Relaxed surfaces of CaBa2H6 (P-3m1)

Miller indices refer to the conventional cell with roughly a = 6.0 Å, c = 4.7 Å. A slab's termination, or an adsorbate's site, needn't be the most stable one. Unless it was free, the lattice is the bulk crystal's, which may come from another functional.

A (10-11) slab (8 Ba, 4 Ca and 24 H atoms), relaxed in r2SCAN+rVV10 with the first 14 atoms held:
36
Lattice="6.1383 0 0 -3.0691 6.891 0 0 0 28.8085" pbc="T T F"
H 0 4.966 12.275
Ba 3.069 4.909 12.497
Ca 0 2.79 12.713
Ba 3.069 0.671 12.929
H 0 0.614 13.151
H 1.695 2.701 14.143
H 4.443 2.701 14.143
H -1.695 5.669 14.665
H 1.695 5.669 14.665
H 3.069 0.866 15.657
Ba 0 0.808 15.88
Ca 0 5.58 16.096
Ba 3.069 3.462 16.312
H 0 3.404 16.534
H -1.208 6.734 8.188
H 1.208 6.734 8.188
H 0 2.303 8.821
Ca 0 0.052 9.211
Ba 3.069 1.929 9.197
H 3.069 4.647 9.521
Ba 0 4.903 9.554
H -1.447 6.767 10.808
H 1.447 6.767 10.808
H 1.744 2.799 11.323
H 4.395 2.799 11.323
H -1.744 5.572 17.486
H 1.744 5.572 17.486
H 1.447 1.604 18
H 4.691 1.604 18
Ba 0 3.468 19.255
H 3.069 3.724 19.288
Ca 3.069 1.427 19.597
Ba 3.069 6.442 19.612
H 0 6.068 19.987
H 1.208 1.636 20.62
H 4.93 1.636 20.62

A (0001) slab (6 Ba, 3 Ca and 18 H atoms), relaxed in r2SCAN+rVV10 with the first 9 atoms held:
27
Lattice="6.1383 0 0 -3.0691 5.3159 0 0 0 26.9331" pbc="T T F"
Ba 3.069 1.772 12.285
H 0 1.958 12.42
H -1.374 4.337 12.42
H 1.374 4.337 12.42
Ca 0 0 13.467
H 1.695 0.979 14.513
H 4.443 0.979 14.513
H 3.069 3.358 14.513
Ba 0 3.544 14.648
Ba 3.069 1.772 8.023
H 0 1.846 8.101
H -1.47 4.393 8.101
H 1.47 4.393 8.101
Ca 0 0 9.3
H 1.769 1.021 10.138
H 4.369 1.021 10.138
H 3.069 3.273 10.138
Ba 0 3.544 10.18
Ba 3.069 1.772 16.753
H 0 2.043 16.795
H -1.3 4.294 16.795
H 1.3 4.294 16.795
Ca 0 0 17.633
H 1.599 0.923 18.832
H 4.539 0.923 18.832
H 3.069 3.47 18.832
Ba 0 3.544 18.911

A (10-12) slab (12 Ba, 6 Ca and 36 H atoms), relaxed in r2SCAN+rVV10 with the first 22 atoms held:
54
Lattice="6.1383 0 0 0 11.5005 0 0 0 28.6159" pbc="T T F"
H 1.695 2.178 11.954
H 4.443 2.178 11.954
H 1.374 6.08 12.609
H 4.764 6.08 12.609
Ba 3.069 11.084 12.878
H 0 10.964 13.073
Ca 0 1.672 13.295
H 0 3.881 13.516
Ba 3.069 3.761 13.711
H 1.374 8.764 13.981
H 4.764 8.764 13.981
H 1.695 1.166 14.635
H 4.443 1.166 14.635
Ba 0 6.169 14.905
H 3.069 6.049 15.1
Ca 3.069 8.258 15.321
H 3.069 10.467 15.543
Ba 0 10.347 15.738
H 1.695 3.85 16.007
H 4.443 3.85 16.007
H 1.374 7.752 16.662
H 4.764 7.752 16.662
H 1.866 0.261 8.094
H 4.273 0.261 8.094
Ba 3.069 9.602 8.858
H 0 9.494 8.976
Ca 0 0.201 9.145
H 0 2.486 9.393
Ba 3.069 1.941 9.689
H 1.387 6.996 10.016
H 4.751 6.996 10.016
H 1.677 11.086 10.603
H 4.461 11.086 10.603
H 3.069 4.454 10.845
Ba 0 4.73 10.852
Ca 3.069 6.699 11.374
H 3.069 8.906 11.397
Ba 0 8.761 11.549
Ba 3.069 1.169 17.067
H 0 1.024 17.219
Ca 0 3.231 17.242
Ba 3.069 5.2 17.764
H 0 5.476 17.771
H 1.392 10.345 18.013
H 4.746 10.345 18.013
H 1.682 2.934 18.6
H 4.457 2.934 18.6
Ba 0 7.989 18.927
H 3.069 7.444 19.223
Ca 3.069 9.729 19.471
H 3.069 0.436 19.64
Ba 0 0.328 19.758
H 1.204 9.669 20.522
H 4.935 9.669 20.522
